Relaxed structures from a DFT study of the gas-phase reaction MoCl5 + Si(OCH3)(OSiH3)3 → Mo(CH3O)Cl4 + SiCl(OSiH3)3; second reactant: a molecular model of a methoxy group, surface modeled: silica

They can include metastable forms and fragments. Learned potentials proposed many of the starting structures.

The reactants' complex (1 C, 5 Cl, 12 H, 1 Mo, 4 O and 4 Si atoms, doublet), relaxed in ωB97X-D3(BJ):
27
pbc="F F F"
Mo 0.469 0.644 2.705
Cl -0.385 2.707 2.329
Cl -1.618 -0.234 2.179
Cl 1.441 -1.351 2.384
Cl 2.52 1.581 3.142
Cl 0.023 0.484 4.872
C 1.768 1.854 0.021
H 1.735 2.681 0.736
H 1.454 2.208 -0.969
H 2.783 1.439 -0.03
O 0.862 0.814 0.479
Si 0.021 -0.017 -0.725
O -0.159 -1.551 -0.31
Si -1.18 -2.77 0.128
H -2.587 -2.335 -0.024
H -0.898 -3.187 1.519
H -0.908 -3.9 -0.795
O 0.974 0.042 -2.03
Si 1.759 -1.123 -2.897
H 2.743 -1.819 -2.031
H 2.46 -0.444 -4.012
H 0.783 -2.104 -3.431
O -1.34 0.762 -1.033
Si -2.847 1.284 -0.621
H -3.702 0.131 -0.255
H -2.769 2.254 0.493
H -3.403 1.95 -1.825
